Relaxed structures from a DFT study of La in place of Hf paired with a vacancy of O at the 180° domain wall on (010) in polar orthorhombic (Pca21) HfO2

They can include metastable forms and reference structures, such as a clean host or a free molecule. Learned potentials proposed many of the starting structures, and made any amorphous part.

The defect with the wall at one place (Hf55LaO111, charge +1), relaxed in r2SCAN+rVV10:
167
Lattice="5.0433 5.2312 0 -5.0433 5.2312 0 -0.0003 0.0004 35.0607" pbc="T T T"
O -1.242 1.365 0.259
O -3.763 6.479 0.259
O 1.28 6.479 0.259
O -1.242 6.597 0.259
Hf 0.054 2.796 1.183
Hf -2.467 5.048 1.183
Hf 2.576 5.049 1.183
Hf 0.054 8.027 1.184
O -3.112 3.275 2.124
O 1.932 3.275 2.124
O -0.59 4.569 2.124
O -0.59 9.8 2.124
O -0.588 1.95 2.908
O -3.11 5.892 2.908
O 1.933 5.892 2.908
O -0.588 7.182 2.908
Hf 0.059 0.176 3.858
Hf 0.058 5.407 3.858
Hf -2.463 7.666 3.857
Hf 2.58 7.666 3.857
O -1.21 3.858 4.792
O -3.732 3.984 4.792
O 1.312 3.984 4.792
O -1.21 9.089 4.792
O 1.313 1.369 5.231
O -1.208 6.472 5.231
O 3.835 6.472 5.231
O 1.313 6.601 5.231
Hf 0.053 2.789 6.161
Hf -2.469 5.051 6.161
Hf 2.574 5.051 6.161
Hf 0.053 8.021 6.161
O -3.123 3.278 7.116
O 1.921 3.278 7.116
O -0.601 4.562 7.116
O -0.601 9.793 7.116
O -0.608 1.953 7.9
O -3.13 5.886 7.9
O 1.913 5.886 7.899
O -0.608 7.184 7.9
Hf 0.031 0.178 8.836
Hf 0.03 5.41 8.836
Hf -2.491 7.66 8.835
Hf 2.552 7.66 8.835
O 1.251 3.86 9.763
O -1.27 3.978 9.763
O 3.773 3.978 9.763
O 1.252 9.091 9.763
O 1.279 1.367 10.226
O -1.242 6.47 10.227
O 3.801 6.471 10.226
O 1.279 6.597 10.227
Hf -0.026 2.793 11.12
Hf -2.549 5.045 11.121
Hf 2.496 5.045 11.121
Hf -0.026 8.023 11.123
O -1.905 3.275 12.092
O 3.136 3.274 12.091
O 0.616 4.56 12.094
O 0.614 9.793 12.091
O 0.591 1.947 12.871
O -1.933 5.884 12.875
O 3.113 5.887 12.871
O 0.589 7.179 12.873
Hf -0.064 0.176 13.794
Hf -0.066 5.4 13.799
Hf -2.589 7.663 13.793
Hf 2.459 7.663 13.796
O 1.202 3.845 14.765
O -1.315 3.98 14.77
O 3.724 3.983 14.758
O 1.206 9.088 14.755
O 1.188 1.237 15.202
O 1.19 6.465 15.193
O -1.334 6.604 15.196
O 3.712 6.603 15.194
Hf -0.067 2.778 16.117
Hf -2.594 5.053 16.106
Hf 2.456 5.05 16.099
Hf -0.072 8.029 16.086
O -1.925 3.29 17.099
O 3.123 3.289 17.112
O 0.59 4.544 17.088
O 0.574 9.791 17.084
O 3.103 5.876 17.844
O 0.583 7.167 17.829
O 0.577 1.938 17.899
O -1.953 5.905 17.854
Hf -0.084 0.154 18.805
Hf -0.079 5.442 18.75
Hf 2.413 7.648 18.758
Hf -2.603 7.677 18.794
O 1.185 3.911 19.714
O -1.326 3.987 19.721
O 1.216 9.103 19.668
O 3.707 3.977 19.806
O 1.151 6.459 20.21
O -1.367 6.607 20.182
O 3.666 6.611 20.166
O 1.144 1.314 20.322
Hf -0.161 2.89 20.931
Hf -2.581 5.063 21.138
Hf -0.071 7.994 21.12
Hf 2.433 5.038 21.15
O 0.717 9.693 21.937
O -1.798 3.35 22.177
O 3.224 3.384 22.249
O 0.644 4.361 22.173
O 2.984 6.029 22.796
O -2.166 5.988 22.907
O 0.491 7.16 22.908
La -0.012 0.108 23.811
Hf -0.026 5.358 23.895
Hf 2.44 7.682 23.902
Hf -2.381 7.746 24.039
O 1.197 3.81 24.756
O -1.314 4.046 24.848
O 3.72 3.962 25.019
O 1.27 8.949 25.008
O 1.231 6.375 25.214
O 1.324 1.375 25.291
O -1.357 1.487 25.291
O -1.214 6.59 25.277
Hf -0.026 2.795 26.262
Hf -2.547 5.064 26.282
Hf 2.486 5.097 26.314
Hf -0.015 7.986 26.341
O -4.379 4.571 27.233
O 0.675 4.553 27.202
O -1.829 3.344 27.264
O -1.846 8.542 27.28
O -1.809 5.946 27.941
O 0.676 1.936 27.958
O 3.222 5.941 27.957
O 0.743 7.13 27.959
Hf 0 0.179 28.965
Hf -0.002 5.397 28.965
Hf -2.533 7.678 28.969
Hf 2.542 7.691 28.974
O 1.245 3.855 29.883
O -1.269 4.011 29.902
O 3.772 4.009 29.897
O 1.251 9.08 29.883
O -1.257 1.385 30.315
O -3.783 6.47 30.316
O 1.263 6.471 30.313
O -1.255 6.609 30.303
Hf -0.009 2.797 31.285
Hf -2.535 5.057 31.284
Hf 2.511 5.059 31.279
Hf -0.011 8.025 31.276
O -1.88 3.278 32.213
O -4.4 4.568 32.212
O 0.644 4.569 32.213
O -1.884 8.506 32.209
O 0.658 1.948 32.99
O -1.862 5.899 32.989
O 3.181 5.898 32.989
O 0.657 7.181 32.988
Hf 0.009 0.18 33.955
Hf 0.009 5.413 33.955
Hf -2.513 7.668 33.954
Hf 2.529 7.666 33.954
O -1.214 3.862 34.858
O -3.735 3.984 34.859
O 1.308 3.984 34.858
O -1.213 9.093 34.858

The defect with the wall at one place (Hf55LaO111, charge +1), relaxed in r2SCAN+rVV10:
167
Lattice="5.0433 5.2312 0 -5.0433 5.2312 0 -0.0003 0.0004 35.0607" pbc="T T T"
O 1.159 1.222 0.217
O 1.159 6.454 0.218
O -1.365 6.578 0.221
O 3.679 6.579 0.223
Hf -0.063 2.769 1.117
Hf -2.586 5.023 1.111
Hf 2.458 5.024 1.115
Hf -0.064 7.999 1.117
O 1.811 3.25 2.087
O -0.719 4.53 2.09
O 4.329 4.532 2.089
O 1.809 8.482 2.089
O -0.692 1.923 2.872
O -3.224 5.856 2.866
O 1.826 5.853 2.869
O -0.696 7.149 2.867
Hf -0.044 0.14 3.791
Hf -0.049 5.366 3.793
Hf -2.571 7.621 3.787
Hf 2.475 7.633 3.79
O -1.328 3.812 4.77
O 1.194 3.935 4.762
O -1.323 9.042 4.756
O 1.199 9.184 4.763
O 1.218 1.332 5.206
O -1.312 6.414 5.182
O 3.736 6.418 5.193
O 1.214 6.565 5.185
Hf -0.062 2.731 6.112
Hf -2.583 5.014 6.118
Hf 2.467 4.998 6.08
Hf -0.06 7.969 6.09
O 1.779 3.252 7.119
O -0.747 4.484 7.103
O 4.293 4.486 7.112
O 1.778 8.481 7.1
O 1.787 5.848 7.814
O -0.749 7.114 7.806
O -0.7 1.875 7.864
O -3.25 5.84 7.903
Hf -0.023 5.367 8.741
Hf -0.069 0.076 8.802
Hf -2.581 7.614 8.793
Hf 2.456 7.577 8.759
O -1.34 3.784 9.726
O 1.19 3.931 9.796
O -1.317 8.985 9.783
O 1.199 9.115 9.773
O -1.295 6.391 10.107
O 3.695 6.323 10.15
O 1.188 6.598 10.155
O -3.827 6.482 10.358
Hf -2.477 4.933 10.966
Hf -0.099 2.73 11.133
Hf 2.371 5.016 11.162
Hf -0.116 7.944 11.153
O -0.83 4.478 12.119
O 3.876 4.2 12.238
O 1.524 3.174 12.3
O -3.519 3.677 12.327
O -1.034 1.908 12.659
O 1.612 6.072 12.741
O -1.047 6.933 12.723
La 0.093 0.157 13.722
Hf -0.02 5.408 13.861
Hf 2.516 7.745 13.932
Hf -2.372 7.946 13.945
O -1.133 3.867 14.794
O 1.374 4.186 14.876
O -3.591 4.038 14.999
O -1.158 9.084 15.007
O 1.414 1.568 15.108
O -1.188 6.508 15.216
O 1.266 6.691 15.2
O -1.273 1.384 15.304
Hf 0.09 2.835 16.237
Hf -2.399 5.143 16.282
Hf 2.599 5.169 16.291
Hf 0.123 8.061 16.333
O 1.889 3.38 17.224
O -0.615 4.592 17.196
O -3.14 3.379 17.293
O 4.413 4.611 17.251
O -0.641 1.99 17.94
O -3.202 6.011 17.895
O 1.832 6.013 17.932
O -0.682 7.183 17.941
Hf 0.045 0.233 18.95
Hf -2.492 7.743 18.939
Hf 0.037 5.449 18.955
Hf 2.576 7.732 18.972
O -1.208 3.901 19.879
O -3.736 4.062 19.891
O 1.307 4.057 19.88
O -1.216 9.123 19.878
O -1.222 1.28 20.305
O 1.303 1.438 20.289
O -1.229 6.513 20.295
O 1.292 6.655 20.299
Hf 0.044 2.834 21.274
Hf -2.481 5.106 21.269
Hf 2.563 5.098 21.268
Hf 0.037 8.066 21.267
O -3.139 3.318 22.2
O 1.901 3.32 22.203
O -0.623 4.604 22.204
O 4.417 4.602 22.206
O -0.644 1.985 22.979
O -3.175 5.935 22.976
O 1.874 5.931 22.979
O -0.647 7.215 22.975
Hf -0.005 0.211 23.946
Hf -0.003 5.444 23.945
Hf -2.525 7.696 23.943
Hf 2.517 7.697 23.94
O 1.212 3.887 24.846
O -1.308 4.012 24.85
O 1.211 9.119 24.846
O 3.735 4.011 24.851
O 1.242 1.393 25.312
O -1.283 6.504 25.307
O 3.761 6.503 25.308
O 1.241 6.625 25.312
Hf -0.063 2.818 26.232
Hf -2.584 5.068 26.228
Hf 2.458 5.069 26.228
Hf -0.062 8.05 26.232
O -1.948 3.291 27.176
O 3.095 3.292 27.176
O 0.577 4.586 27.176
O 0.578 9.817 27.176
O 0.56 1.961 27.959
O -1.957 5.908 27.957
O 3.086 5.908 27.957
O 0.56 7.192 27.959
Hf -0.094 0.184 28.907
Hf -0.094 5.415 28.907
Hf -2.615 7.677 28.903
Hf 2.428 7.677 28.903
O 1.167 3.861 29.845
O -1.353 3.99 29.845
O 3.691 3.99 29.846
O 1.167 9.092 29.845
O 1.166 1.245 30.283
O 1.166 6.476 30.283
O -1.358 6.604 30.283
O 3.685 6.604 30.284
Hf -0.102 2.79 31.212
Hf -2.625 5.05 31.208
Hf 2.419 5.05 31.208
Hf -0.102 8.021 31.212
O -1.98 3.272 32.169
O 3.063 3.272 32.169
O 0.546 4.559 32.17
O 0.545 9.79 32.17
O 0.537 1.944 32.953
O -1.981 5.88 32.952
O 3.062 5.879 32.953
O 0.537 7.175 32.953
Hf -0.107 0.165 33.887
Hf -0.107 5.396 33.887
Hf -2.629 7.649 33.883
Hf 2.415 7.649 33.883
O -1.334 3.845 34.817
O 1.185 3.959 34.821
O -1.334 9.076 34.817
O 1.186 9.19 34.82

The defect with the wall at one place (Hf55LaO111, charge +1), relaxed in r2SCAN+rVV10:
167
Lattice="5.0433 5.2312 0 -5.0433 5.2312 0 -0.0003 0.0004 35.0607" pbc="T T T"
O -1.268 1.366 0.24
O -3.789 6.476 0.239
O 1.254 6.476 0.24
O -1.268 6.598 0.24
Hf 0.03 2.794 1.151
Hf -2.491 5.048 1.15
Hf 2.552 5.048 1.15
Hf 0.03 8.025 1.15
O -3.137 3.276 2.105
O 1.906 3.276 2.105
O -0.616 4.565 2.105
O -0.616 9.796 2.105
O -0.607 1.952 2.889
O -3.129 5.889 2.889
O 1.914 5.889 2.888
O -0.608 7.183 2.889
Hf 0.038 0.175 3.825
Hf 0.038 5.407 3.825
Hf -2.483 7.665 3.825
Hf 2.559 7.664 3.825
O -1.235 3.858 4.773
O -3.756 3.981 4.773
O 1.287 3.982 4.772
O -1.234 9.088 4.774
O 1.296 1.369 5.212
O -1.226 6.469 5.212
O 3.817 6.47 5.212
O 1.295 6.6 5.212
Hf 0.031 2.788 6.127
Hf -2.491 5.05 6.128
Hf 2.553 5.051 6.129
Hf 0.031 8.018 6.13
O -3.144 3.278 7.096
O 1.898 3.279 7.095
O -0.625 4.558 7.099
O -0.624 9.789 7.098
O -0.624 1.954 7.879
O -3.149 5.883 7.881
O 1.898 5.881 7.882
O -0.625 7.184 7.882
Hf 0.012 0.181 8.802
Hf 0.013 5.406 8.807
Hf -2.513 7.656 8.802
Hf 2.537 7.659 8.803
O 1.233 3.854 9.743
O -1.284 3.971 9.749
O 3.753 3.974 9.738
O 1.237 9.096 9.736
O 1.262 1.369 10.215
O -1.261 6.467 10.208
O 3.785 6.468 10.206
O 1.263 6.603 10.206
Hf -0.044 2.786 11.103
Hf -2.571 5.045 11.093
Hf 2.479 5.043 11.086
Hf -0.049 8.036 11.072
O -1.931 3.271 12.067
O 3.117 3.272 12.079
O 0.584 4.562 12.055
O 0.569 9.808 12.053
O 3.089 5.861 12.848
O 0.568 7.182 12.833
O 0.565 1.951 12.901
O -1.966 5.891 12.858
Hf -0.074 5.446 13.736
Hf 2.418 7.644 13.744
Hf -0.078 0.156 13.791
Hf -2.597 7.673 13.78
O 1.223 9.108 14.647
O 1.192 3.916 14.693
O -1.319 3.981 14.699
O 3.713 3.971 14.785
O 1.16 6.463 15.197
O -1.357 6.602 15.17
O 3.676 6.606 15.155
O 1.155 1.317 15.308
Hf -0.152 2.89 15.911
Hf 2.44 5.037 16.133
Hf -2.572 5.061 16.121
Hf -0.063 7.995 16.104
O 0.723 9.696 16.917
O -1.793 3.347 17.157
O 3.23 3.384 17.231
O 0.648 4.361 17.155
O 2.98 6.026 17.782
O -2.158 5.987 17.89
O 0.495 7.164 17.892
La -0.01 0.107 18.793
Hf -0.022 5.359 18.878
Hf 2.442 7.682 18.884
Hf -2.377 7.745 19.021
O 1.201 3.811 19.738
O -1.311 4.046 19.83
O 3.722 3.962 20.002
O 1.272 8.95 19.989
O 1.233 6.377 20.198
O -1.354 1.486 20.272
O -3.716 6.606 20.27
O -1.211 6.59 20.259
Hf -0.024 2.795 21.243
Hf -2.545 5.065 21.264
Hf 2.487 5.096 21.296
Hf -0.013 7.986 21.324
O -1.827 3.345 22.246
O -4.375 4.57 22.216
O 0.677 4.553 22.186
O -1.843 8.544 22.265
O 0.678 1.934 22.937
O -1.808 5.947 22.921
O 3.222 5.943 22.937
O 0.743 7.129 22.941
Hf -0.002 0.177 23.947
Hf -0.004 5.396 23.947
Hf -2.535 7.679 23.951
Hf 2.539 7.693 23.955
O 1.242 3.85 24.871
O -1.273 4.015 24.89
O 3.768 4.014 24.885
O 1.247 9.075 24.871
O -1.259 1.391 25.293
O -3.785 6.464 25.294
O 1.26 6.465 25.291
O -1.257 6.615 25.282
Hf -0.01 2.793 26.271
Hf -2.536 5.061 26.27
Hf 2.51 5.062 26.265
Hf -0.012 8.022 26.262
O -1.858 3.294 27.218
O -4.379 4.552 27.217
O 0.666 4.554 27.218
O -1.862 8.522 27.214
O 0.672 1.929 27.955
O -1.848 5.919 27.953
O 3.195 5.918 27.953
O 0.67 7.162 27.953
Hf -0.011 0.172 28.94
Hf -0.011 5.405 28.94
Hf -2.532 7.676 28.939
Hf 2.509 7.674 28.939
O 1.244 3.851 29.87
O -1.278 3.996 29.869
O 3.765 3.996 29.869
O 1.243 9.082 29.87
O -1.273 1.375 30.298
O -3.795 6.471 30.298
O 1.249 6.472 30.298
O -1.273 6.606 30.298
Hf -0.023 2.793 31.248
Hf -2.544 5.053 31.247
Hf 2.499 5.053 31.248
Hf -0.023 8.024 31.248
O -1.895 3.277 32.191
O 3.148 3.277 32.191
O 0.627 4.568 32.191
O 0.626 9.799 32.191
O 0.633 1.951 32.972
O -1.888 5.894 32.972
O 3.155 5.894 32.972
O 0.633 7.182 32.972
Hf -0.015 0.18 33.922
Hf -0.014 5.411 33.922
Hf -2.536 7.665 33.922
Hf 2.507 7.665 33.922
O -1.24 3.862 34.838
O -3.761 3.981 34.839
O 1.282 3.981 34.839
O -1.24 9.094 34.838

The defect with the wall at one place (Hf55LaO111, charge +1), relaxed in r2SCAN+rVV10:
167
Lattice="5.0433 5.2312 0 -5.0433 5.2312 0 -0.0003 0.0004 35.0607" pbc="T T T"
O -1.269 1.368 0.239
O -3.791 6.48 0.239
O 1.252 6.479 0.239
O -1.269 6.599 0.239
Hf 0.027 2.797 1.152
Hf -2.494 5.051 1.152
Hf 2.549 5.051 1.152
Hf 0.027 8.028 1.151
O -3.143 3.281 2.106
O 1.9 3.281 2.106
O -0.621 4.568 2.106
O -0.621 9.799 2.106
O -0.614 1.956 2.888
O -3.135 5.894 2.888
O 1.908 5.894 2.888
O -0.614 7.187 2.887
Hf 0.033 0.18 3.826
Hf 0.033 5.412 3.825
Hf -2.488 7.67 3.826
Hf 2.555 7.67 3.826
O -1.241 3.86 4.778
O -3.762 3.991 4.779
O 1.281 3.991 4.779
O -1.24 9.091 4.779
O 1.289 1.382 5.209
O -1.233 6.47 5.209
O 3.811 6.47 5.21
O 1.289 6.613 5.209
Hf 0.021 2.792 6.132
Hf -2.501 5.061 6.132
Hf 2.542 5.061 6.134
Hf 0.02 8.022 6.134
O -3.18 3.303 7.119
O 1.864 3.302 7.119
O -0.658 4.551 7.117
O 4.386 4.551 7.12
O -0.652 1.948 7.866
O -3.175 5.911 7.864
O 1.872 5.907 7.864
O -0.654 7.176 7.865
Hf 0.015 0.184 8.805
Hf 0.012 5.409 8.808
Hf -2.509 7.671 8.808
Hf 2.537 7.677 8.808
O -1.261 3.862 9.775
O -3.784 4 9.768
O 1.26 3.989 9.772
O -1.258 9.094 9.775
O 1.277 1.379 10.211
O -1.244 6.475 10.206
O 3.8 6.473 10.211
O 1.275 6.61 10.195
Hf 0.006 2.789 11.127
Hf -2.515 5.062 11.123
Hf 2.531 5.051 11.103
Hf 0.013 8.03 11.104
O -3.148 3.275 12.058
O 1.879 3.287 12.093
O -0.648 4.565 12.089
O 4.393 4.566 12.118
O 1.846 5.897 12.846
O -0.625 1.96 12.904
O -3.162 5.888 12.909
O -0.65 7.21 12.87
Hf 0.004 0.15 13.825
Hf -0.015 5.453 13.765
Hf 2.487 7.625 13.762
Hf -2.531 7.677 13.802
O 1.242 9.057 14.65
O 1.203 3.913 14.698
O -1.312 3.981 14.698
O 3.727 3.948 14.778
O -1.286 6.464 15.203
O 3.75 6.457 15.205
O 1.237 6.571 15.226
O 1.241 1.443 15.289
Hf -0.152 2.89 15.905
Hf -2.572 5.048 16.128
Hf 2.455 5.02 16.143
Hf -0.053 7.996 16.101
O 0.626 9.8 16.825
O -1.85 3.306 17.131
O 0.598 4.375 17.139
O 3.192 3.345 17.211
O 2.926 5.972 17.838
O -2.181 5.949 17.911
O 0.472 7.21 17.924
La 0.006 0.091 18.797
Hf -0.002 5.362 18.886
Hf 2.455 7.665 18.9
Hf -2.364 7.726 19.021
O 1.223 3.812 19.731
O -1.287 4.03 19.819
O 3.74 3.942 20
O 1.293 8.951 19.993
O 1.246 6.382 20.217
O -1.331 1.469 20.278
O -3.703 6.605 20.271
O -1.198 6.571 20.267
Hf -0.005 2.79 21.241
Hf -2.526 5.056 21.264
Hf 2.506 5.085 21.294
Hf 0.002 7.98 21.325
O -1.814 3.336 22.241
O 0.69 4.549 22.182
O -4.364 4.566 22.215
O -1.832 8.535 22.264
O 0.687 1.93 22.938
O -1.801 5.938 22.925
O 3.229 5.935 22.939
O 0.747 7.128 22.948
Hf 0.008 0.172 23.947
Hf 0.007 5.39 23.947
Hf -2.525 7.673 23.953
Hf 2.549 7.688 23.955
O 1.251 3.846 24.87
O -1.263 4.01 24.888
O 3.778 4.009 24.884
O 1.258 9.072 24.87
O -1.249 1.386 25.292
O -3.775 6.46 25.294
O 1.271 6.462 25.292
O -1.247 6.609 25.283
Hf -0.001 2.79 26.271
Hf -2.527 5.057 26.27
Hf 2.519 5.058 26.266
Hf -0.003 8.019 26.261
O -1.851 3.291 27.217
O -4.372 4.55 27.216
O 0.672 4.551 27.217
O -1.854 8.518 27.213
O 0.678 1.926 27.955
O -1.843 5.916 27.954
O 3.201 5.916 27.953
O 0.676 7.159 27.953
Hf -0.006 0.17 28.94
Hf -0.006 5.403 28.94
Hf -2.527 7.674 28.94
Hf 2.514 7.673 28.94
O 1.247 3.85 29.869
O -1.275 3.995 29.869
O 3.768 3.995 29.869
O 1.247 9.081 29.87
O -1.269 1.373 30.298
O -3.791 6.471 30.298
O 1.252 6.471 30.298
O -1.269 6.605 30.298
Hf -0.02 2.793 31.248
Hf -2.541 5.053 31.248
Hf 2.502 5.053 31.249
Hf -0.02 8.024 31.249
O -1.894 3.277 32.191
O 3.15 3.277 32.191
O 0.628 4.569 32.191
O 0.628 9.8 32.191
O 0.634 1.952 32.971
O -1.888 5.895 32.971
O 3.155 5.895 32.972
O 0.634 7.183 32.971
Hf -0.015 0.181 33.922
Hf -0.015 5.412 33.922
Hf -2.537 7.667 33.922
Hf 2.506 7.667 33.922
O -1.241 3.865 34.839
O -3.763 3.983 34.839
O 1.281 3.983 34.839
O -1.241 9.096 34.839

The defect with the wall at one place (Hf55LaO111, charge +1), relaxed in r2SCAN+rVV10:
167
Lattice="5.0433 5.2312 0 -5.0433 5.2312 0 -0.0003 0.0004 35.0607" pbc="T T T"
O 1.192 1.251 0.234
O 1.192 6.482 0.234
O -1.332 6.603 0.238
O 3.711 6.603 0.238
Hf -0.034 2.794 1.146
Hf -2.555 5.049 1.142
Hf 2.488 5.049 1.142
Hf -0.034 8.026 1.146
O 1.84 3.274 2.102
O -0.685 4.559 2.103
O 4.358 4.559 2.103
O 1.841 8.505 2.102
O -0.672 1.944 2.885
O -3.198 5.88 2.882
O 1.846 5.88 2.883
O -0.672 7.175 2.884
Hf -0.027 0.163 3.82
Hf -0.026 5.394 3.82
Hf -2.549 7.653 3.815
Hf 2.494 7.653 3.815
O -1.302 3.837 4.774
O -3.825 3.968 4.774
O 1.218 3.969 4.776
O -1.301 9.068 4.774
O 1.23 1.358 5.205
O -1.294 6.444 5.203
O 3.75 6.445 5.205
O 1.23 6.59 5.205
Hf -0.042 2.761 6.127
Hf -2.563 5.031 6.121
Hf 2.481 5.032 6.124
Hf -0.043 7.992 6.127
O 1.801 3.27 7.116
O -0.729 4.512 7.119
O 4.32 4.514 7.117
O 1.799 8.502 7.117
O -0.71 1.908 7.862
O -3.242 5.87 7.856
O 1.807 5.869 7.859
O -0.715 7.134 7.856
Hf -0.042 0.136 8.799
Hf -0.047 5.364 8.802
Hf -2.57 7.624 8.795
Hf 2.476 7.635 8.797
O -1.324 3.807 9.784
O 1.197 3.941 9.774
O -1.321 9.037 9.767
O 1.202 9.187 9.775
O 1.221 1.334 10.211
O -1.307 6.41 10.189
O 3.74 6.415 10.197
O 1.219 6.567 10.193
Hf -0.059 2.73 11.12
Hf -2.58 5.011 11.126
Hf 2.472 4.998 11.09
Hf -0.057 7.969 11.103
O 1.785 3.248 12.119
O -0.741 4.483 12.114
O 4.305 4.492 12.11
O 1.786 8.474 12.108
O 1.786 5.841 12.833
O -0.748 7.11 12.819
O -0.703 1.874 12.873
O -3.249 5.831 12.909
Hf -0.078 0.084 13.812
Hf -0.032 5.37 13.756
Hf -2.597 7.609 13.796
Hf 2.454 7.572 13.771
O -1.346 3.788 14.73
O -1.336 8.999 14.74
O 1.177 3.916 14.789
O 1.19 9.106 14.776
O -1.305 6.416 15.136
O 3.691 6.348 15.175
O 1.189 6.586 15.183
O -3.838 6.465 15.349
Hf -2.479 4.925 15.968
Hf -0.089 2.728 16.145
Hf -0.128 7.967 16.128
Hf 2.363 5.001 16.154
O 3.963 4.281 17.131
O -0.762 4.53 17.082
O 1.616 3.122 17.253
O -3.467 3.68 17.336
O -0.973 1.98 17.732
O 1.676 6.005 17.806
O -0.963 7.024 17.797
La 0.077 0.136 18.727
Hf -0.073 5.431 18.879
Hf 2.462 7.675 18.948
Hf -2.438 7.925 19.001
O 1.195 3.981 19.848
O -1.334 4.051 19.791
O 3.724 4.035 19.959
O 1.289 9.017 20.025
O 1.371 1.485 20.166
O 1.198 6.571 20.238
O -1.332 1.411 20.324
O -1.252 6.563 20.265
Hf -0.038 2.854 21.225
Hf -2.55 5.106 21.275
Hf 2.456 5.161 21.293
Hf -0.041 8.045 21.314
O -1.846 3.382 22.23
O 3.145 3.368 22.231
O -4.412 4.639 22.209
O 0.618 4.625 22.204
O 0.649 1.98 22.905
O -1.861 5.992 22.946
O 3.151 5.983 22.977
O 0.675 7.211 22.964
Hf -0.047 0.23 23.942
Hf -2.572 7.733 23.941
Hf -0.043 5.452 23.955
Hf 2.496 7.744 23.956
O 1.201 3.898 24.87
O -1.313 4.062 24.887
O 3.73 4.057 24.877
O 1.206 9.132 24.87
O 1.215 1.288 25.28
O -1.299 1.441 25.299
O 1.223 6.521 25.3
O -1.304 6.666 25.292
Hf -0.052 2.841 26.269
Hf -2.581 5.109 26.261
Hf 2.47 5.106 26.258
Hf -0.053 8.069 26.26
O -1.906 3.34 27.216
O 3.136 3.336 27.213
O -4.426 4.6 27.212
O 0.622 4.6 27.215
O 0.623 1.968 27.953
O -1.899 5.956 27.953
O 3.145 5.957 27.952
O 0.616 7.204 27.956
Hf -0.063 0.207 28.937
Hf -0.062 5.44 28.936
Hf -2.581 7.71 28.933
Hf 2.459 7.71 28.932
O 1.191 3.881 29.866
O -1.328 4.026 29.868
O 3.715 4.026 29.868
O 1.191 9.114 29.866
O 1.196 1.27 30.296
O -1.327 1.404 30.296
O 1.197 6.501 30.296
O -1.327 6.635 30.297
Hf -0.076 2.817 31.244
Hf -2.598 5.077 31.239
Hf 2.445 5.077 31.24
Hf -0.075 8.049 31.244
O -1.954 3.297 32.187
O 3.09 3.297 32.187
O 0.573 4.588 32.189
O 0.573 9.82 32.189
O 0.571 1.968 32.969
O -1.946 5.91 32.969
O 3.097 5.91 32.968
O 0.571 7.199 32.969
Hf -0.076 0.191 33.917
Hf -0.076 5.422 33.918
Hf -2.597 7.676 33.913
Hf 2.446 7.676 33.913
O -1.301 3.87 34.833
O -3.825 3.987 34.837
O 1.218 3.987 34.837
O -1.301 9.101 34.833
